Relaxed structures: Pnma Pt2Ge3(100) on Fm-3m Au(100)

5 cells of Pt2Ge3(100) on 12 of Au(100), with [02-1] along [01-2]; the film is strained by −0.4% and −4.4% in the plane and +2.5% along its normal. The learned potential PET-MAD placed the film on the substrate, for up to three pairs of terminations. DFT then relaxed up to 6 Å on each side of the interface, with the rest of the substrate held and the rest of the film rigid, and the same atoms of each slab alone.

The interface (72 Au, 60 Ge and 40 Pt atoms), relaxed in r2SCAN+rVV10:
172
Lattice="2.9074 8.722 0 -11.6294 0 0 0 0 40.96" pbc="T T F"
Au -10.173 1.448 6.573
Au -7.266 1.448 6.573
Au -4.358 1.448 6.573
Au -1.451 1.448 6.573
Au -10.173 4.355 6.573
Au -7.266 4.355 6.573
Au -4.358 4.355 6.573
Au -1.451 4.355 6.573
Au -7.266 7.262 6.573
Au -4.358 7.262 6.573
Au -1.451 7.262 6.573
Au 1.456 7.262 6.573
Au -8.721 2.9 8.61
Au -5.814 2.9 8.61
Au -2.906 2.9 8.61
Au 0.001 2.9 8.61
Au -8.721 5.807 8.61
Au -5.814 5.807 8.61
Au -2.906 5.807 8.61
Au 0.001 5.807 8.61
Au -8.721 8.715 8.61
Au -5.814 8.715 8.61
Au -2.906 8.715 8.61
Au 0.001 8.715 8.61
Au -10.169 1.457 10.677
Au -7.262 1.457 10.677
Au -4.354 1.457 10.677
Au -1.447 1.457 10.677
Au -10.169 4.364 10.677
Au -7.262 4.364 10.677
Au -4.354 4.364 10.677
Au -1.447 4.364 10.677
Au -7.262 7.271 10.677
Au -4.354 7.271 10.677
Au -1.447 7.271 10.677
Au 1.46 7.271 10.677
Au -8.741 0.006 12.729
Au -5.77 0.012 12.728
Au -2.915 0.025 12.739
Au -8.718 2.896 12.73
Au -5.803 2.92 12.738
Au -2.907 2.931 12.729
Au 0.011 2.909 12.72
Au -8.703 5.813 12.716
Au -5.818 5.82 12.725
Au -2.897 5.833 12.724
Au -0.012 5.844 12.713
Au -8.713 8.714 12.733
Au -7.227 1.433 14.719
Au -1.396 4.436 14.733
Au 1.434 7.245 14.703
Au -4.351 7.277 14.703
Au -10.241 1.436 14.818
Au -1.454 1.495 14.76
Au -10.174 4.327 14.761
Au -7.286 4.415 14.79
Au -4.377 4.384 14.78
Au -4.31 1.477 14.871
Au -7.245 7.22 14.873
Au -1.452 7.401 14.922
Au -5.873 2.935 16.665
Au 0.078 5.83 16.686
Au -3.059 5.918 16.741
Au 2.75 8.629 16.667
Au -5.644 8.693 16.724
Au -8.803 2.869 16.758
Au -2.59 3.068 16.785
Au -8.637 5.618 17.004
Au -2.984 0.325 17.209
Au -2.854 8.672 17.16
Au -5.824 5.862 17.253
Au 0.136 2.721 17.369
Pt 1.4 7.24 18.634
Pt -7.275 1.824 18.708
Pt -4.346 3.887 18.654
Pt -10.215 0.472 18.766
Pt -1.491 5.282 18.792
Ge -3.296 1.765 19.372
Ge -6.248 7.07 19.456
Ge -9.074 5.33 19.555
Ge -0.345 3.387 19.743
Ge -3.249 8.669 19.715
Ge -6.207 3.491 20.123
Ge -0.433 0 20.199
Ge -0.411 6.946 20.17
Ge -9.031 1.823 20.32
Ge -3.314 5.24 20.318
Pt -4.238 0.282 21.22
Pt -1.615 1.868 21.244
Pt -7.238 5.483 21.21
Pt -4.483 7.145 21.244
Pt -10.074 3.8 21.262
Ge -5.449 2.264 22.202
Ge 0.349 5.767 22.237
Ge -8.374 7.487 22.23
Ge -8.375 0.493 22.273
Ge -2.572 3.961 22.275
Ge 0.405 2.133 22.832
Ge -2.484 7.372 22.828
Ge -8.238 3.874 22.936
Ge -5.396 5.574 22.948
Ge -2.471 0.334 22.992
Pt -10.16 0.184 23.994
Pt -7.205 1.918 23.998
Pt -4.338 3.642 24.021
Pt -1.424 5.42 23.984
Pt 1.503 7.13 24.016
Pt -4.641 0.746 24.213
Pt -1.734 2.491 24.213
Pt 1.174 4.235 24.213
Pt -7.548 5.98 24.213
Pt -4.641 7.724 24.213
Ge -0.686 0.549 25.3
Ge -9.408 2.293 25.3
Ge -6.5 4.038 25.3
Ge -3.593 5.782 25.3
Ge -0.686 7.527 25.3
Ge -6.394 0.394 25.979
Ge -3.487 2.139 25.979
Ge -0.58 3.883 25.979
Ge -9.302 5.627 25.979
Ge -6.394 7.372 25.979
Pt -10.425 0.666 26.96
Pt -7.517 2.411 26.96
Pt -4.61 4.155 26.96
Pt -1.702 5.899 26.96
Pt 1.205 7.644 26.96
Ge -2.772 0.868 28.009
Ge 0.135 2.612 28.009
Ge -8.587 4.356 28.009
Ge -5.68 6.101 28.009
Ge -2.772 7.845 28.009
Ge -8.587 0.866 28.597
Ge -5.679 2.61 28.597
Ge -2.772 4.355 28.597
Ge 0.135 6.099 28.597
Ge -8.587 7.843 28.597
Pt -4.609 0.656 29.632
Pt -1.701 2.4 29.632
Pt 1.206 4.144 29.632
Pt -7.516 5.889 29.632
Pt -4.609 7.633 29.632
Ge -0.569 0.373 30.639
Ge -9.291 2.117 30.639
Ge -6.384 3.861 30.639
Ge -3.477 5.606 30.639
Ge -0.569 7.35 30.639
Ge -6.5 0.531 31.348
Ge -3.593 2.275 31.348
Ge -0.685 4.02 31.348
Ge -9.408 5.764 31.348
Ge -6.5 7.508 31.348
Pt -10.44 0.731 32.424
Pt -7.533 2.476 32.424
Pt -4.626 4.22 32.424
Pt -1.718 5.965 32.424
Pt 1.189 7.709 32.424
Pt -4.314 0.139 32.548
Pt -1.406 1.883 32.548
Pt -10.128 3.627 32.548
Pt -7.221 5.372 32.548
Pt -4.314 7.116 32.548
Ge -8.288 0.407 33.74
Ge -5.381 2.151 33.74
Ge -2.474 3.896 33.74
Ge 0.434 5.64 33.74
Ge -8.288 7.385 33.74
Ge -2.53 0.471 34.378
Ge 0.377 2.216 34.378
Ge -8.345 3.96 34.378
Ge -5.438 5.704 34.378
Ge -2.53 7.449 34.378

The strained slab of Pnma Pt2Ge3(100) alone (60 Ge and 40 Pt atoms), relaxed in r2SCAN+rVV10:
100
Lattice="2.9074 8.722 0 -11.6294 0 0 0 0 28.8" pbc="T T F"
Pt -7.284 2.3 6.619
Pt -4.455 3.601 6.579
Pt -10.299 0.421 6.679
Ge -8.5 4.456 6.92
Ge 0.097 2.574 7.015
Ge -6.292 0.241 7.304
Ge -3.313 1.665 7.302
Ge -6.289 7.176 7.542
Ge -0.534 6.947 7.734
Ge -3.302 5.273 7.841
Pt -0.984 4.574 7.916
Pt 1.739 6.201 7.875
Ge 2.345 8.54 8.029
Ge -9.023 1.764 8.161
Ge -6.095 3.63 8.227
Pt -4.235 7.267 8.949
Pt -4.463 0.128 8.951
Pt -1.47 1.934 9.009
Pt -10.193 3.671 9.08
Pt -7.361 5.505 9.075
Ge -2.56 4.017 10.015
Ge -8.319 0.459 10.07
Ge -5.432 2.178 10.05
Ge 0.345 5.78 10.053
Ge -8.376 7.559 10.111
Ge -5.368 5.64 10.643
Ge -2.53 0.353 10.652
Ge 0.407 2.128 10.724
Ge -8.327 3.871 10.742
Ge -2.464 7.313 10.739
Pt -10.114 0.217 11.838
Pt -7.235 1.938 11.798
Pt -4.353 3.667 11.808
Pt -1.434 5.396 11.858
Pt 1.478 7.188 11.866
Pt -4.651 0.757 12.022
Pt -1.743 2.501 12.022
Pt 1.164 4.246 12.022
Pt -7.558 5.99 12.022
Pt -4.651 7.735 12.022
Ge -0.695 0.56 13.109
Ge -9.417 2.304 13.109
Ge -6.51 4.048 13.109
Ge -3.603 5.793 13.109
Ge -0.695 7.537 13.109
Ge -6.404 0.405 13.789
Ge -3.497 2.149 13.789
Ge -0.589 3.893 13.789
Ge -9.311 5.638 13.789
Ge -6.404 7.382 13.789
Pt -10.434 0.677 14.769
Pt -7.527 2.421 14.769
Pt -4.62 4.166 14.769
Pt -1.712 5.91 14.769
Pt 1.195 7.654 14.769
Ge -2.782 0.878 15.818
Ge 0.125 2.623 15.818
Ge -8.597 4.367 15.818
Ge -5.689 6.112 15.818
Ge -2.782 7.856 15.818
Ge -8.596 0.876 16.406
Ge -5.689 2.621 16.406
Ge -2.782 4.365 16.406
Ge 0.126 6.11 16.406
Ge -8.596 7.854 16.406
Pt -4.618 0.666 17.441
Pt -1.711 2.411 17.441
Pt 1.197 4.155 17.441
Pt -7.525 5.899 17.441
Pt -4.618 7.644 17.441
Ge -0.579 0.383 18.448
Ge -9.301 2.128 18.448
Ge -6.394 3.872 18.448
Ge -3.486 5.616 18.448
Ge -0.579 7.361 18.448
Ge -6.51 0.541 19.157
Ge -3.602 2.286 19.157
Ge -0.695 4.03 19.157
Ge -9.417 5.775 19.157
Ge -6.51 7.519 19.157
Pt -10.45 0.742 20.234
Pt -7.543 2.486 20.234
Pt -4.635 4.231 20.234
Pt -1.728 5.975 20.234
Pt 1.179 7.72 20.234
Pt -4.323 0.149 20.357
Pt -1.416 1.894 20.357
Pt -10.138 3.638 20.357
Pt -7.231 5.382 20.357
Pt -4.323 7.127 20.357
Ge -8.298 0.417 21.549
Ge -5.39 2.162 21.549
Ge -2.483 3.906 21.549
Ge 0.424 5.651 21.549
Ge -8.298 7.395 21.549
Ge -2.54 0.482 22.187
Ge 0.367 2.226 22.187
Ge -8.355 3.97 22.187
Ge -5.447 5.715 22.187
Ge -2.54 7.459 22.187

The interface (72 Au, 60 Ge and 40 Pt atoms), relaxed in r2SCAN+rVV10:
172
Lattice="2.9074 8.722 0 -11.6294 0 0 0 0 40.96" pbc="T T F"
Au -10.173 1.448 6.533
Au -7.266 1.448 6.533
Au -4.358 1.448 6.533
Au -1.451 1.448 6.533
Au -10.173 4.355 6.533
Au -7.266 4.355 6.533
Au -4.358 4.355 6.533
Au -1.451 4.355 6.533
Au -7.266 7.262 6.533
Au -4.358 7.262 6.533
Au -1.451 7.262 6.533
Au 1.456 7.262 6.533
Au -8.721 2.9 8.57
Au -5.814 2.9 8.57
Au -2.906 2.9 8.57
Au 0.001 2.9 8.57
Au -8.721 5.807 8.57
Au -5.814 5.807 8.57
Au -2.906 5.807 8.57
Au 0.001 5.807 8.57
Au -8.721 8.715 8.57
Au -5.814 8.715 8.57
Au -2.906 8.715 8.57
Au 0.001 8.715 8.57
Au -10.169 1.457 10.638
Au -7.262 1.457 10.638
Au -4.354 1.457 10.638
Au -1.447 1.457 10.638
Au -10.169 4.364 10.638
Au -7.262 4.364 10.638
Au -4.354 4.364 10.638
Au -1.447 4.364 10.638
Au -7.262 7.271 10.638
Au -4.354 7.271 10.638
Au -1.447 7.271 10.638
Au 1.46 7.271 10.638
Au -8.71 0.005 12.682
Au -5.804 0 12.703
Au -2.906 0.003 12.685
Au -0.002 0 12.701
Au -8.72 2.914 12.685
Au -5.81 2.909 12.701
Au -2.91 2.914 12.693
Au 0.013 2.907 12.682
Au -8.718 5.822 12.698
Au -5.795 5.816 12.684
Au -2.913 5.832 12.7
Au -0.001 5.824 12.683
Au -7.28 1.447 14.722
Au -1.444 4.372 14.697
Au -7.209 7.261 14.71
Au 1.407 7.277 14.736
Au -4.341 1.419 14.754
Au -10.177 1.486 14.765
Au -1.434 1.456 14.761
Au -10.166 4.329 14.77
Au -7.274 4.376 14.751
Au -4.368 4.413 14.769
Au -4.318 7.262 14.835
Au -1.485 7.293 14.805
Au -8.697 0.049 16.697
Au -5.857 2.884 16.683
Au -2.852 2.95 16.692
Au -0.031 5.771 16.676
Au -8.675 5.85 16.796
Au -8.734 8.68 16.782
Au -2.884 0.053 16.953
Au 0.047 2.744 17.02
Au -8.736 3.053 17.001
Au -5.8 5.751 16.971
Au -2.928 5.872 17.061
Au -2.836 8.68 17.098
Ge -5.774 1.939 18.946
Ge -8.684 7.251 18.919
Ge -2.893 3.797 18.973
Ge -0.019 5.493 19.044
Ge -8.762 0.238 19.07
Ge -2.939 0.299 19.432
Ge -8.721 3.765 19.43
Ge -2.854 7.305 19.394
Ge -0.006 2.102 19.457
Ge -5.87 5.543 19.452
Pt -4.021 2.271 20.649
Pt 1.834 5.775 20.639
Pt -6.919 0.551 20.681
Pt -1.139 4.042 20.705
Pt -6.983 7.476 20.702
Pt -0.832 0.026 20.792
Pt -6.627 3.492 20.809
Pt -3.754 5.255 20.814
Pt -9.555 1.76 20.855
Pt -0.802 7.011 20.853
Ge -1.854 1.92 21.933
Ge 1.053 3.687 21.935
Ge -4.765 7.173 21.915
Ge -4.756 0.183 21.959
Ge -7.657 5.369 21.97
Ge -10.703 0.348 22.619
Ge -7.779 2.094 22.614
Ge -4.866 3.841 22.6
Ge -1.976 5.596 22.615
Ge 0.963 7.335 22.604
Pt -6.665 0.074 23.612
Pt -3.748 1.825 23.603
Pt -0.852 3.567 23.605
Pt -9.567 5.308 23.607
Pt -6.661 7.053 23.602
Ge 0.214 1.615 24.645
Ge -8.508 3.36 24.645
Ge -5.601 5.104 24.645
Ge -2.693 6.849 24.645
Ge 0.214 8.593 24.645
Ge -5.599 1.615 25.233
Ge -2.692 3.359 25.233
Ge 0.216 5.103 25.233
Ge -8.506 6.848 25.233
Ge -5.599 8.592 25.233
Pt -0.858 0.07 26.283
Pt -9.58 1.814 26.283
Pt -6.673 3.559 26.283
Pt -3.766 5.303 26.283
Pt -0.858 7.047 26.283
Ge -4.886 0.343 27.265
Ge -1.979 2.087 27.265
Ge 0.928 3.831 27.265
Ge -7.794 5.576 27.265
Ge -4.886 7.32 27.265
Ge -10.593 0.188 27.943
Ge -7.686 1.933 27.943
Ge -4.778 3.677 27.943
Ge -1.871 5.421 27.943
Ge 1.036 7.166 27.943
Pt -3.732 1.734 29.03
Pt -0.824 3.478 29.03
Pt -9.546 5.223 29.03
Pt -6.639 6.967 29.03
Pt -3.732 8.711 29.03
Pt -1.137 0.572 29.239
Pt -9.859 2.317 29.239
Pt -6.951 4.061 29.239
Pt -4.044 5.806 29.239
Pt -1.137 7.55 29.239
Ge -8.801 0.359 30.32
Ge -5.894 2.104 30.32
Ge -2.986 3.848 30.32
Ge -0.079 5.593 30.32
Ge -8.801 7.337 30.32
Ge -2.905 0.226 31
Ge 0.002 1.97 31
Ge -8.72 3.715 31
Ge -5.813 5.459 31
Ge -2.905 7.203 31
Pt -6.913 0.5 31.995
Pt -4.005 2.244 31.995
Pt -1.098 3.989 31.995
Pt 1.809 5.733 31.995
Pt -6.913 7.478 31.995
Ge -10.916 0.701 33.014
Ge -8.009 2.445 33.014
Ge -5.101 4.189 33.014
Ge -2.194 5.934 33.014
Ge 0.713 7.678 33.014
Ge -5.159 0.875 33.791
Ge -2.251 2.619 33.791
Ge 0.656 4.364 33.791
Ge -8.066 6.108 33.791
Ge -5.159 7.853 33.791
Pt -1.18 0.568 34.418
Pt -9.902 2.313 34.418
Pt -6.995 4.057 34.418
Pt -4.088 5.802 34.418
Pt -1.18 7.546 34.418

The strained slab of Pnma Pt2Ge3(100) alone (60 Ge and 40 Pt atoms), relaxed in r2SCAN+rVV10:
100
Lattice="2.9074 8.722 0 -11.6294 0 0 0 0 28.8" pbc="T T F"
Ge -8.693 0.225 6.595
Ge -5.781 1.964 6.597
Ge -2.876 3.711 6.596
Ge 0.031 5.456 6.595
Ge -8.689 7.198 6.597
Ge -2.941 0.325 7.327
Ge -0.034 2.068 7.329
Ge -8.756 3.813 7.329
Ge -5.848 5.558 7.329
Ge -2.941 7.302 7.33
Pt -6.942 0.607 8.425
Pt -4.031 2.354 8.426
Pt -1.125 4.098 8.425
Pt 1.781 5.841 8.425
Pt -6.938 7.587 8.425
Pt -9.51 1.732 8.573
Pt -6.602 3.475 8.572
Pt -3.695 5.22 8.573
Pt -0.788 6.965 8.573
Pt 2.119 8.708 8.572
Ge -4.752 0.197 9.656
Ge -1.844 1.94 9.658
Ge 1.063 3.684 9.658
Ge -7.66 5.43 9.656
Ge -4.751 7.172 9.659
Ge -10.651 0.335 10.369
Ge -7.744 2.079 10.368
Ge -4.837 3.824 10.369
Ge -1.928 5.569 10.369
Ge 0.978 7.312 10.369
Pt -6.637 0.06 11.369
Pt -3.73 1.805 11.369
Pt -0.823 3.549 11.369
Pt -9.545 5.294 11.369
Pt -6.638 7.037 11.369
Ge 0.233 1.605 12.404
Ge -8.489 3.35 12.404
Ge -5.582 5.094 12.404
Ge -2.674 6.839 12.404
Ge 0.233 8.583 12.404
Ge -5.58 1.605 12.991
Ge -2.673 3.349 12.991
Ge 0.235 5.093 12.991
Ge -8.487 6.838 12.991
Ge -5.58 8.582 12.991
Pt -0.839 0.06 14.041
Pt -9.561 1.804 14.041
Pt -6.654 3.549 14.041
Pt -3.747 5.293 14.041
Pt -0.839 7.037 14.041
Ge -4.867 0.332 15.023
Ge -1.96 2.077 15.023
Ge 0.947 3.821 15.023
Ge -7.775 5.566 15.023
Ge -4.867 7.31 15.023
Ge -10.574 0.178 15.701
Ge -7.667 1.922 15.701
Ge -4.759 3.667 15.701
Ge -1.852 5.411 15.701
Ge 1.055 7.156 15.701
Pt -3.713 1.724 16.789
Pt -0.805 3.468 16.789
Pt -9.527 5.213 16.789
Pt -6.62 6.957 16.789
Pt -3.713 8.701 16.789
Pt -1.118 0.562 16.998
Pt -9.84 2.307 16.998
Pt -6.933 4.051 16.998
Pt -4.025 5.796 16.998
Pt -1.118 7.54 16.998
Ge -8.782 0.349 18.078
Ge -5.875 2.094 18.078
Ge -2.967 3.838 18.078
Ge -0.06 5.582 18.078
Ge -8.782 7.327 18.078
Ge -2.887 0.216 18.759
Ge 0.021 1.96 18.759
Ge -8.701 3.704 18.759
Ge -5.794 5.449 18.759
Ge -2.887 7.193 18.759
Pt -6.894 0.49 19.754
Pt -3.986 2.234 19.754
Pt -1.079 3.978 19.754
Pt 1.828 5.723 19.754
Pt -6.894 7.467 19.754
Ge -10.897 0.691 20.772
Ge -7.99 2.435 20.772
Ge -5.082 4.179 20.772
Ge -2.175 5.924 20.772
Ge 0.732 7.668 20.772
Ge -5.14 0.865 21.549
Ge -2.232 2.609 21.549
Ge 0.675 4.354 21.549
Ge -8.047 6.098 21.549
Ge -5.14 7.843 21.549
Pt -1.161 0.558 22.177
Pt -9.883 2.303 22.177
Pt -6.976 4.047 22.177
Pt -4.069 5.792 22.177
Pt -1.161 7.536 22.177
